Relaxed structures from a DFT study of N on O's site in amorphous In-Ga-Zn oxide (In:Ga:Zn = 2:1:1)

They can include metastable forms and reference structures, such as a clean host or a free molecule. Learned potentials proposed many of the starting structures, and made any amorphous part.

A periodic cell (Ga18In36NO98Zn18, charge +1), relaxed in r2SCAN:
171
Lattice="13.0742 0 0 0 13.0742 0 0 0 13.0742" pbc="T T T"
Zn 1.518 5.128 0.039
In 3.51 9.188 0.048
O 0.968 3.167 0.119
O 8.364 6.093 0.15
In 6.399 1.772 0.299
O 2.996 0.473 0.502
O 5.535 7.626 0.545
Zn 7.666 4.361 0.555
O 0.039 6.393 0.635
Zn 2.806 2.564 0.736
O 9.717 10.299 0.68
O 12.899 12.046 0.694
O 8.346 2.516 0.769
O 2.765 7.425 0.825
Ga 10.682 8.75 0.843
Zn 1.959 11.978 0.877
O 11.585 1.338 1.225
O 2.902 4.54 1.271
In 4.346 6.034 1.275
O 6.816 10.918 1.367
O 12.409 9.17 1.458
O 6.091 4.722 1.641
In 12.766 2.995 1.812
Zn 1.16 7.582 1.829
O 11.235 4.465 1.873
Ga 11.743 6.207 1.905
Zn 8.507 6.807 1.941
O 3.965 10.23 1.852
In 5.833 9.155 1.999
In 9.643 1.119 2.092
O 5.591 1.303 2.122
O 10.352 7.416 2.074
Zn 8.58 11.178 2.084
In 3.724 0.443 2.626
O 2.494 2.107 2.694
O 7.492 8.222 2.737
In 12.777 12.687 2.678
O 1.993 12.27 2.816
O 8.136 13.047 3.002
O 1.544 8.852 3.205
In 2.798 4.072 3.335
O 0.701 4.162 3.288
Zn 9.971 4.238 3.343
O 8.383 5.352 3.309
O 12.742 6.836 3.391
Ga 3.211 9.507 3.41
O 10.809 12.629 3.43
O 12.9 1.529 3.5
Ga 6.202 4.758 3.461
O 4.289 5.482 3.495
O 4.63 8.353 3.625
O 9.801 2.389 3.714
In 12.582 9.055 3.675
O 9.182 10.435 3.741
In 6.647 1.233 3.938
O 13.069 11.131 4.047
Ga 8.007 9.144 4.21
O 4.741 0.253 4.493
O 6.378 3.238 4.515
Ga 12.943 5.281 4.502
Ga 1.228 1.981 4.647
Ga 1.706 11.724 4.73
O 11.206 4.768 4.841
O 6.379 5.964 4.931
O 3.309 10.712 4.861
N 10.72 12.732 4.923
Ga 8.207 6.147 4.987
In 11.23 1.731 5.08
O 6.73 10.226 5.083
In 8.691 11.973 5.095
O 2.755 2.97 5.188
In 4.487 6.955 5.155
O 8.724 7.854 5.299
Zn 5.432 11.722 5.299
O 1.917 0.397 5.358
O 11.57 9.247 5.499
O 7.154 0.178 5.768
O 12.982 2.629 5.846
O 1.148 5.495 5.767
Zn 3.719 1.265 5.902
O 2.713 7.987 5.929
In 11.944 11.254 6.018
O 8.4 4.921 6.339
O 0.932 11.135 6.424
In 6.243 4.104 6.509
Zn 2.663 4.434 6.453
O 4.349 5.361 6.605
In 10.379 4.417 6.697
Zn 1.383 7.085 6.816
In 10.051 8.572 6.817
In 3.533 9.666 6.764
O 8.863 10.527 6.816
O 10.256 2.275 6.883
O 5.015 2.368 7.025
O 5.214 8.197 7.012
In 6.812 9.635 7.2
O 5.15 11.137 7.16
Zn 6.527 1.072 7.403
O 10.403 6.482 7.358
O 3.267 0.374 7.847
In 0.113 2.862 7.883
In 1.453 12.403 7.925
O 7.668 2.556 8.148
O 2.103 3.597 8.143
O 8.278 8.132 8.088
Zn 8.45 6.152 8.213
O 11.361 11.703 8.155
O 0.138 0.896 8.306
O 11.704 4.302 8.271
O 6.624 5.283 8.283
In 4.993 6.535 8.347
Ga 9.33 1.76 8.374
O 0.467 6.674 8.384
Zn 9.428 11.455 8.409
O 11.455 8.627 8.46
O 2.909 10.634 8.463
Ga 11.731 6.781 8.596
Ga 4.343 12.056 8.664
In 3.725 2.281 8.801
O 8.733 0.076 8.924
O 5.671 0.29 9.017
O 3.154 6.203 9.22
O 6.644 9.913 9.324
In 1.377 5.156 9.487
In 11.971 0.15 9.742
O 9.015 5.007 9.741
In 11.902 10.172 9.728
O 0.553 11.544 9.654
O 10.496 2.076 9.831
In 7.22 3.812 9.812
Ga 8.202 8.972 9.772
O 5.053 3.484 9.868
O 9.602 10.182 9.996
O 0.121 3.604 10.149
Ga 11.304 3.992 10.108
O 11.582 6.095 10.339
In 7.174 0.129 10.385
O 5.328 7.316 10.356
Zn 5.216 9.307 10.462
In 2.102 10.47 10.523
O 3.725 11.929 10.473
O 2.653 1.855 10.597
Ga 3.378 6.862 10.931
O 8.198 7.683 11.038
O 3.203 8.718 11
O 7.598 2.026 11.186
O 0.064 9.239 11.229
O 11.47 11.737 11.285
Zn 0.931 2.34 11.399
O 1.516 6.148 11.383
O 12.547 1.109 11.497
In 9.669 6.144 11.507
O 7.634 11.519 11.504
Ga 4.855 4.029 11.597
In 3.816 0.543 11.681
In 12.781 7.239 11.739
O 10.506 4.041 11.805
O 6.655 4.622 11.782
In 9.571 2.197 11.938
In 9.581 11.22 11.916
In 6.582 6.784 12.007
O 4.1 5.606 12.119
O 5.214 10.04 12.235
O 5.801 0.06 12.297
O 10.839 7.761 12.365
O 4.563 2.574 12.673
O 1.962 10.575 12.691
Ga 11.782 0.125 12.806
O 9.833 0.231 12.789
Ga 6.29 11.374 12.766
Zn 0.028 10.198 12.997

A periodic cell (Ga18In36NO98Zn18, charge +1), relaxed in HSE06:
171
Lattice="13.0742 0 0 0 13.0742 0 0 0 13.0742" pbc="T T T"
Zn 1.519 5.127 0.025
In 3.491 9.214 0.044
O 0.971 3.167 0.133
O 8.369 6.077 0.144
In 6.376 1.744 0.328
O 3.01 0.477 0.498
Zn 7.638 4.358 0.544
O 5.567 7.588 0.543
O 0.052 6.414 0.637
O 8.311 2.499 0.747
Zn 2.817 2.573 0.745
O 9.709 10.301 0.653
O 12.881 12.08 0.709
O 2.799 7.442 0.823
Ga 10.673 8.754 0.833
Zn 1.928 12.019 0.852
O 11.537 1.391 1.205
O 2.889 4.562 1.288
In 4.35 6.022 1.258
O 6.804 10.895 1.349
O 12.386 9.198 1.461
O 6.084 4.719 1.657
In 12.761 3.002 1.813
Zn 1.193 7.568 1.831
O 11.262 4.487 1.887
Ga 11.75 6.231 1.895
Zn 8.508 6.806 1.943
O 3.976 10.194 1.856
In 5.829 9.127 1.981
In 9.641 1.159 2.106
O 5.577 1.273 2.138
O 10.352 7.423 2.063
Zn 8.56 11.182 2.071
In 3.71 0.436 2.643
O 2.526 2.117 2.691
O 7.493 8.237 2.737
In 12.78 12.673 2.698
O 1.997 12.262 2.804
O 8.145 0.014 2.979
O 1.549 8.84 3.205
O 0.701 4.136 3.309
In 2.793 4.075 3.335
O 8.397 5.359 3.32
Zn 10 4.263 3.364
O 12.743 6.841 3.388
Ga 3.218 9.492 3.418
O 10.819 12.632 3.446
O 12.908 1.52 3.473
Ga 6.179 4.749 3.472
O 4.285 5.471 3.503
O 4.633 8.34 3.633
O 9.841 2.408 3.718
In 12.595 9.058 3.664
O 9.123 10.465 3.748
In 6.636 1.223 3.939
O 0.007 11.124 4.049
Ga 7.985 9.147 4.224
O 4.749 0.24 4.498
O 6.384 3.229 4.521
Ga 12.947 5.288 4.493
Ga 1.222 1.984 4.631
Ga 1.713 11.727 4.732
O 11.223 4.778 4.87
O 6.376 5.95 4.936
O 3.287 10.692 4.868
N 10.736 12.728 4.914
Ga 8.203 6.147 4.989
In 11.225 1.721 5.094
O 6.704 10.178 5.124
In 8.718 11.983 5.114
O 2.742 2.976 5.18
In 4.489 6.954 5.159
O 1.94 0.407 5.314
O 8.727 7.854 5.293
Zn 5.473 11.73 5.329
O 11.565 9.261 5.479
O 7.161 0.16 5.754
O 1.153 5.506 5.75
Zn 3.715 1.274 5.893
O 12.979 2.576 5.855
O 2.736 7.992 5.953
In 11.944 11.254 6.017
Zn 2.654 4.433 6.45
O 8.408 4.941 6.355
O 0.912 11.192 6.425
In 6.224 4.113 6.503
O 4.34 5.368 6.601
In 10.383 4.424 6.708
Zn 1.375 7.09 6.798
In 10.057 8.565 6.802
In 3.558 9.666 6.769
O 8.872 10.529 6.812
O 10.237 2.285 6.872
O 5.013 2.372 7.029
O 5.216 8.188 7.041
In 6.816 9.62 7.216
O 5.152 11.13 7.176
Zn 6.538 1.083 7.409
O 10.423 6.483 7.365
O 3.257 0.381 7.856
In 0.121 2.845 7.88
In 1.456 12.398 7.95
O 2.092 3.6 8.145
O 8.296 8.134 8.081
O 7.679 2.558 8.154
Zn 8.434 6.148 8.203
O 11.373 11.71 8.156
O 11.701 4.253 8.277
O 6.595 5.274 8.27
O 0.165 0.898 8.351
Ga 9.338 1.76 8.377
In 4.976 6.527 8.352
O 0.457 6.665 8.368
Zn 9.442 11.455 8.41
O 11.455 8.646 8.45
O 2.911 10.637 8.453
Ga 11.731 6.809 8.607
Ga 4.337 12.065 8.662
In 3.717 2.288 8.8
O 8.719 0.077 8.898
O 5.681 0.273 9.011
O 3.149 6.199 9.23
O 6.655 9.881 9.329
In 1.367 5.171 9.479
In 11.906 10.175 9.728
O 0.564 11.514 9.655
In 11.982 0.143 9.756
O 10.513 2.046 9.83
In 7.206 3.814 9.801
O 8.968 5.029 9.751
Ga 8.221 8.962 9.767
O 5.053 3.467 9.87
O 9.603 10.183 10
Ga 11.335 3.972 10.114
O 0.141 3.617 10.161
O 11.579 6.096 10.334
In 7.181 0.142 10.372
O 5.317 7.292 10.372
Zn 5.229 9.278 10.474
In 2.118 10.471 10.52
O 3.711 11.942 10.467
O 2.685 1.865 10.608
Ga 3.368 6.856 10.94
O 8.204 7.681 11.037
O 3.192 8.716 11.008
O 7.605 2.031 11.148
O 0.03 9.23 11.238
O 11.472 11.73 11.269
Zn 0.947 2.341 11.402
O 1.493 6.158 11.372
O 12.596 1.077 11.498
In 9.665 6.131 11.499
O 7.641 11.553 11.506
Ga 4.851 4.021 11.593
In 3.821 0.54 11.683
In 12.768 7.239 11.741
O 10.492 4.025 11.776
O 6.636 4.633 11.773
In 9.546 2.196 11.918
In 9.585 11.238 11.902
In 6.602 6.779 12
O 4.05 5.571 12.115
O 5.204 10.039 12.233
O 5.797 0.059 12.297
O 10.836 7.724 12.383
O 9.849 0.244 12.733
O 4.58 2.579 12.688
O 1.947 10.589 12.683
Ga 11.776 0.163 12.814
Ga 6.291 11.37 12.752
Zn 0.009 10.22 12.99

A periodic cell (Ga18In36NO98Zn18, net moment 1 μB), relaxed in r2SCAN:
171
Lattice="13.0742 0 0 0 13.0742 0 0 0 13.0742" pbc="T T T"
Zn 1.486 5.027 0.047
O 0.9 3.083 0.113
O 8.463 6.051 0.196
In 3.405 9.314 0.163
O 3.034 0.457 0.569
In 6.194 1.856 0.562
Zn 7.669 4.372 0.598
O 9.321 9.88 0.551
O 11.063 1.719 0.656
O 0.161 6.439 0.661
O 5.736 7.458 0.72
O 8.201 2.448 0.756
Zn 2.696 2.465 0.782
Ga 10.664 8.708 0.825
O 12.928 12.386 0.787
O 2.887 7.459 0.944
Zn 1.778 12.122 0.963
O 2.865 4.473 1.311
In 4.37 5.962 1.3
O 12.226 9.457 1.521
O 6.879 11.045 1.535
In 12.533 2.878 1.688
O 6.063 4.505 1.702
O 10.253 12.421 1.735
O 11.227 4.528 1.817
Ga 11.824 6.228 1.865
O 4.045 10.279 1.915
Zn 8.551 6.877 1.96
Zn 1.347 7.441 2.03
In 5.878 9.169 1.99
Zn 8.772 11.121 2.039
In 9.401 1.234 2.091
O 10.444 7.421 2.143
O 5.443 1.351 2.358
In 12.108 12.396 2.659
In 3.669 0.319 2.752
O 2.357 1.977 2.765
O 7.575 8.322 2.773
O 2.111 12.023 2.888
O 1.529 8.961 3.202
O 12.632 1.288 3.284
O 0.606 3.918 3.264
Zn 10.013 4.347 3.338
O 8.398 5.394 3.309
O 12.909 6.779 3.345
O 8.099 0.222 3.415
In 2.75 4.008 3.356
Ga 6.16 4.75 3.519
O 4.252 5.44 3.514
Ga 3.223 9.615 3.463
O 9.986 2.471 3.608
O 4.625 8.412 3.663
In 12.549 9.043 3.66
O 9.253 10.552 3.833
O 12.85 11.187 4.102
In 6.495 1.278 4.199
Ga 8.052 9.247 4.252
Ga 1.124 1.914 4.374
Ga 12.98 5.166 4.453
O 4.642 0.232 4.652
O 6.383 3.303 4.658
Ga 1.601 11.74 4.715
O 11.205 4.938 4.827
O 6.375 6.066 4.85
Ga 8.187 6.214 4.973
O 3.252 10.728 4.984
In 11.178 1.655 5.072
O 2.701 2.913 5.172
In 4.494 6.98 5.16
O 6.768 10.292 5.168
In 8.599 12.039 5.196
O 1.767 0.415 5.308
O 8.725 7.911 5.323
O 11.595 9.182 5.536
Zn 5.42 11.752 5.467
N 10.648 12.707 5.498
O 1.276 5.413 5.622
O 12.935 2.619 5.651
O 2.727 7.974 5.932
O 7.011 0.122 5.986
Zn 3.56 1.251 5.978
In 11.911 11.152 6.208
Zn 2.798 4.368 6.43
O 8.4 5.028 6.365
O 0.893 11.115 6.438
O 4.421 5.375 6.635
In 6.293 4.063 6.658
In 10.395 4.487 6.666
Zn 1.397 6.991 6.71
O 10.128 2.36 6.77
In 3.498 9.655 6.827
In 10.029 8.58 6.862
O 8.861 10.518 6.908
O 4.96 2.342 7.092
O 5.207 8.214 7.056
In 6.809 9.635 7.276
O 5.139 11.107 7.305
O 10.451 6.521 7.404
Zn 6.471 1.04 7.605
In 0.2 2.851 7.692
O 3.246 0.316 7.898
In 1.428 12.355 7.982
O 7.597 2.665 8.086
O 2.148 3.582 8.122
O 8.275 8.127 8.134
O 0.115 0.895 8.163
O 11.804 4.263 8.154
Zn 8.478 6.162 8.235
Ga 9.266 1.838 8.307
O 0.513 6.625 8.297
O 6.639 5.331 8.369
In 5.007 6.572 8.401
O 11.287 11.749 8.373
O 11.499 8.72 8.46
O 2.84 10.613 8.524
Zn 9.342 11.517 8.488
Ga 11.807 6.886 8.591
O 8.561 0.164 8.788
Ga 4.329 12.027 8.78
In 3.749 2.239 8.875
O 5.597 0.327 9.249
O 3.179 6.233 9.282
O 6.63 9.861 9.42
In 1.408 5.137 9.47
In 11.889 0.299 9.636
O 10.55 2.127 9.667
O 9.079 5.001 9.718
O 0.51 11.59 9.727
Ga 8.205 8.951 9.822
O 5.057 3.51 9.907
In 7.255 3.85 9.864
In 11.899 10.188 9.865
Ga 11.365 3.999 9.994
O 9.577 10.202 10.024
O 0.164 3.567 10.116
O 11.673 6.107 10.281
O 5.353 7.328 10.45
In 7.261 0.203 10.524
O 2.664 1.75 10.625
Zn 5.237 9.343 10.649
In 2.029 10.407 10.574
O 3.76 11.793 10.589
Ga 3.418 6.867 11.008
O 7.768 2.134 11.066
O 8.28 7.635 11.059
O 0.247 9.113 11.07
O 3.245 8.73 11.15
O 12.643 0.894 11.42
Zn 0.907 2.261 11.363
O 1.568 6.062 11.405
In 9.76 6.099 11.509
Ga 4.867 4.035 11.635
O 7.585 11.519 11.568
In 3.849 0.47 11.732
O 10.613 4.076 11.718
In 12.887 7.211 11.732
O 6.663 4.636 11.84
O 11.619 11.183 11.813
O 9.945 0.144 11.86
In 9.686 2.24 11.969
In 9.544 11.099 11.978
In 6.66 6.794 12.065
O 4.102 5.591 12.192
O 10.963 7.653 12.41
O 5.84 0.128 12.45
O 5.292 9.982 12.479
Ga 11.647 0.085 12.742
O 4.488 2.591 12.704
O 1.843 10.647 12.767
Ga 6.327 11.419 12.915
Zn 12.967 10.348 12.972

A periodic cell (Ga18In36NO98Zn18, net moment 1 μB), relaxed in HSE06:
171
Lattice="13.0742 0 0 0 13.0742 0 0 0 13.0742" pbc="T T T"
Zn 1.489 5.032 0.041
O 0.904 3.085 0.125
In 3.418 9.312 0.141
O 8.452 6.034 0.192
O 9.377 9.906 0.53
O 3.031 0.454 0.569
In 6.184 1.796 0.57
Zn 7.63 4.362 0.601
O 11.07 1.725 0.659
O 0.162 6.449 0.652
O 5.725 7.465 0.698
O 8.171 2.424 0.755
Zn 2.707 2.473 0.787
Ga 10.678 8.695 0.803
O 12.919 12.371 0.787
O 2.896 7.472 0.935
Zn 1.782 12.111 0.959
O 2.86 4.495 1.324
In 4.363 5.972 1.291
O 12.252 9.412 1.503
O 6.887 11.012 1.505
In 12.537 2.883 1.691
O 6.053 4.56 1.73
O 11.258 4.533 1.831
O 10.246 12.443 1.79
Ga 11.831 6.237 1.858
O 4.054 10.237 1.904
Zn 8.552 6.864 1.969
Zn 1.336 7.473 1.997
In 5.877 9.15 1.995
Zn 8.784 11.097 2.027
In 9.394 1.244 2.095
O 10.441 7.415 2.113
O 5.436 1.339 2.368
In 12.111 12.433 2.657
In 3.655 0.336 2.772
O 2.371 1.994 2.761
O 7.576 8.329 2.773
O 2.141 12.01 2.88
O 1.532 8.95 3.216
O 12.642 1.305 3.273
O 0.609 3.911 3.287
O 8.434 5.403 3.33
O 12.895 6.787 3.344
O 8.091 0.267 3.434
In 2.74 4.018 3.354
Zn 10.041 4.354 3.353
Ga 6.11 4.758 3.544
O 4.227 5.446 3.53
Ga 3.226 9.611 3.462
O 10.013 2.471 3.593
In 12.563 9.062 3.65
O 4.625 8.413 3.679
O 9.205 10.563 3.842
O 12.851 11.202 4.075
In 6.482 1.289 4.207
Ga 8.032 9.242 4.269
Ga 1.121 1.931 4.369
Ga 12.983 5.186 4.447
O 4.65 0.233 4.657
O 6.365 3.31 4.674
Ga 1.603 11.747 4.705
O 6.372 6.082 4.838
O 11.227 4.913 4.854
Ga 8.183 6.211 4.979
O 3.225 10.711 4.988
In 11.165 1.673 5.08
O 2.696 2.927 5.163
In 4.495 6.988 5.17
O 6.751 10.264 5.197
In 8.599 12.055 5.185
O 1.792 0.426 5.259
O 8.727 7.909 5.324
O 11.588 9.21 5.515
Zn 5.447 11.765 5.491
N 10.641 12.723 5.493
O 1.265 5.425 5.629
O 12.934 2.572 5.669
O 7.013 0.119 5.983
Zn 3.553 1.257 5.974
O 2.749 7.972 5.97
In 11.902 11.169 6.185
Zn 2.792 4.373 6.428
O 8.399 5.041 6.381
O 0.862 11.174 6.427
O 4.422 5.378 6.629
In 6.279 4.056 6.673
In 10.395 4.498 6.682
Zn 1.388 6.999 6.709
O 10.114 2.378 6.768
In 3.521 9.657 6.826
In 10.034 8.579 6.851
O 8.868 10.518 6.901
O 4.95 2.347 7.11
O 5.214 8.212 7.083
In 6.816 9.629 7.287
O 5.136 11.101 7.316
O 10.464 6.523 7.402
Zn 6.471 1.046 7.607
In 0.202 2.843 7.689
O 3.234 0.321 7.906
In 1.429 12.345 7.998
O 7.597 2.665 8.095
O 2.136 3.584 8.123
O 8.29 8.128 8.131
O 0.155 0.906 8.207
O 11.803 4.235 8.162
Zn 8.454 6.161 8.231
Ga 9.268 1.842 8.31
O 0.506 6.627 8.302
O 6.61 5.314 8.367
In 4.996 6.566 8.399
O 11.299 11.765 8.376
O 11.495 8.726 8.453
O 2.835 10.607 8.508
Zn 9.355 11.517 8.479
Ga 11.803 6.896 8.598
O 8.57 0.166 8.788
Ga 4.316 12.033 8.776
In 3.738 2.244 8.881
O 5.606 0.305 9.241
O 3.183 6.212 9.287
O 6.646 9.844 9.418
In 1.402 5.146 9.463
In 11.897 0.303 9.633
O 10.567 2.111 9.658
O 9.026 5.026 9.736
O 0.521 11.56 9.718
Ga 8.222 8.943 9.82
O 5.061 3.476 9.929
In 7.242 3.845 9.869
In 11.909 10.189 9.852
Ga 11.394 3.985 10.004
O 9.581 10.202 10.021
O 0.18 3.585 10.134
O 11.662 6.101 10.276
In 7.258 0.208 10.504
O 5.35 7.302 10.456
O 2.692 1.765 10.645
Zn 5.247 9.308 10.634
In 2.031 10.389 10.566
O 3.722 11.809 10.571
O 7.787 2.124 11.047
Ga 3.414 6.853 11.007
O 8.275 7.642 11.07
O 3.241 8.716 11.136
O 0.239 9.099 11.06
O 12.666 0.88 11.408
Zn 0.917 2.263 11.366
O 1.554 6.066 11.392
In 9.744 6.088 11.505
Ga 4.864 4.021 11.648
O 7.61 11.558 11.572
In 3.832 0.451 11.739
O 10.59 4.059 11.694
In 12.878 7.204 11.72
O 6.648 4.636 11.842
O 11.627 11.182 11.783
O 9.97 0.149 11.883
In 9.681 2.229 11.967
In 9.562 11.113 11.956
In 6.668 6.786 12.064
O 4.074 5.568 12.191
O 5.82 0.109 12.441
O 10.961 7.622 12.402
O 5.279 9.997 12.441
Ga 11.668 0.106 12.738
O 4.507 2.592 12.736
O 1.851 10.633 12.757
Ga 6.335 11.403 12.895
Zn 12.966 10.35 12.955

A periodic cell (Ga18In36NO98Zn18, charge -1), relaxed in r2SCAN:
171
Lattice="13.0742 0 0 0 13.0742 0 0 0 13.0742" pbc="T T T"
Zn 1.48 5.03 0.05
O 0.898 3.101 0.136
In 3.386 9.364 0.146
Zn 12.919 10.433 0.128
O 8.445 6.044 0.172
In 6.183 1.833 0.535
O 9.319 9.863 0.541
O 2.964 0.456 0.568
Zn 7.653 4.361 0.565
O 11.022 1.795 0.659
O 8.18 2.445 0.719
O 0.149 6.44 0.651
O 5.759 7.448 0.702
Zn 2.697 2.48 0.798
Ga 10.642 8.673 0.819
O 2.893 7.469 0.862
Zn 1.665 12.175 1.048
O 12.794 12.326 1.04
O 2.862 4.504 1.321
In 4.373 5.98 1.291
O 6.846 11.041 1.531
O 12.23 9.312 1.559
O 10.169 12.484 1.583
In 12.552 2.894 1.72
O 6.071 4.527 1.697
O 11.241 4.528 1.852
Ga 11.819 6.235 1.87
Zn 8.503 6.853 1.947
O 4.074 10.26 1.891
Zn 1.348 7.451 1.956
In 5.878 9.148 1.975
Zn 8.736 11.146 1.981
In 9.364 1.295 2.098
O 10.389 7.364 2.105
O 5.454 1.357 2.347
In 3.697 0.326 2.754
O 2.406 1.999 2.765
O 7.543 8.282 2.791
O 2.245 11.964 2.89
In 11.81 12.431 2.971
O 1.587 8.89 3.182
O 12.657 1.352 3.254
O 0.638 3.924 3.301
O 8.37 5.381 3.325
O 8.067 0.237 3.361
In 2.781 4.024 3.37
Zn 10.014 4.36 3.362
O 12.893 6.775 3.35
Ga 3.238 9.639 3.448
Ga 6.192 4.771 3.514
O 4.275 5.458 3.509
O 9.95 2.489 3.65
O 4.617 8.402 3.647
In 12.623 9.022 3.69
O 9.171 10.552 3.768
O 13.001 11.105 4.018
In 6.503 1.288 4.202
Ga 8.009 9.25 4.254
Ga 1.113 1.946 4.363
Ga 12.987 5.183 4.463
O 4.678 0.231 4.67
O 6.378 3.311 4.65
Ga 1.622 11.744 4.701
O 11.217 4.926 4.85
O 6.372 6.064 4.886
Ga 8.187 6.224 4.988
O 3.247 10.712 4.994
N 10.814 12.682 5.006
In 11.174 1.664 5.117
In 8.753 12.123 5.121
O 2.71 2.923 5.181
In 4.489 6.992 5.16
O 6.69 10.199 5.186
O 1.782 0.434 5.255
O 8.74 7.918 5.306
O 11.593 9.232 5.521
Zn 5.499 11.757 5.469
O 1.296 5.441 5.612
O 12.947 2.607 5.699
O 7.091 0.107 5.962
Zn 3.551 1.244 5.968
O 2.731 7.981 5.954
In 11.898 11.248 6.118
Zn 2.771 4.371 6.443
O 8.397 5.02 6.364
O 0.868 11.186 6.443
In 6.281 4.075 6.647
O 4.402 5.376 6.638
In 10.391 4.481 6.687
Zn 1.41 6.999 6.733
O 10.134 2.359 6.813
In 10.042 8.605 6.833
In 3.51 9.67 6.829
O 8.893 10.564 6.845
O 4.979 2.33 7.083
O 5.202 8.222 7.082
In 6.813 9.652 7.279
O 5.138 11.128 7.31
O 10.429 6.515 7.398
Zn 6.502 1.03 7.575
In 0.179 2.822 7.744
O 3.208 0.327 7.894
In 1.375 12.372 8.021
O 7.612 2.655 8.097
O 2.138 3.575 8.135
O 8.273 8.159 8.116
O 11.798 4.257 8.18
Zn 8.469 6.182 8.229
O 0.087 0.908 8.332
O 0.49 6.577 8.275
Ga 9.287 1.829 8.351
O 6.632 5.334 8.361
In 4.992 6.572 8.4
O 11.457 8.691 8.443
O 11.313 11.76 8.375
O 2.816 10.626 8.516
Zn 9.38 11.525 8.455
Ga 11.793 6.872 8.585
O 8.56 0.156 8.792
Ga 4.288 12.031 8.77
In 3.756 2.229 8.864
O 5.579 0.325 9.213
O 3.167 6.242 9.293
O 6.643 9.9 9.432
In 1.405 5.132 9.481
O 10.565 2.134 9.72
O 9.057 5.016 9.717
In 11.89 0.23 9.832
Ga 8.214 8.969 9.816
In 11.924 10.14 9.834
O 0.492 11.608 9.775
O 5.061 3.499 9.899
In 7.254 3.843 9.854
Ga 11.377 4.015 10.02
O 9.569 10.225 10.007
O 0.165 3.566 10.159
O 11.672 6.094 10.279
O 5.353 7.332 10.435
In 7.221 0.183 10.489
O 2.677 1.777 10.628
Zn 5.232 9.342 10.63
In 1.991 10.38 10.575
O 3.726 11.789 10.583
O 0.361 8.952 10.748
Ga 3.402 6.876 11.023
O 8.277 7.64 11.04
O 7.777 2.098 11.055
O 3.267 8.744 11.153
Zn 0.917 2.254 11.389
O 1.573 6.051 11.415
In 9.758 6.105 11.502
O 12.79 0.788 11.599
Ga 4.856 4.023 11.626
O 7.665 11.61 11.649
O 10.185 0.11 11.713
In 3.782 0.443 11.745
O 10.592 4.082 11.727
In 12.899 7.236 11.712
O 6.658 4.616 11.821
O 11.673 10.934 11.829
In 9.702 2.214 11.923
In 6.655 6.782 12.036
In 9.62 11.094 11.976
O 4.122 5.593 12.18
O 5.789 0.116 12.426
O 10.969 7.655 12.382
O 5.298 9.998 12.45
O 4.473 2.598 12.717
O 1.764 10.656 12.796
Ga 11.665 0.158 12.943
Ga 6.328 11.424 12.909
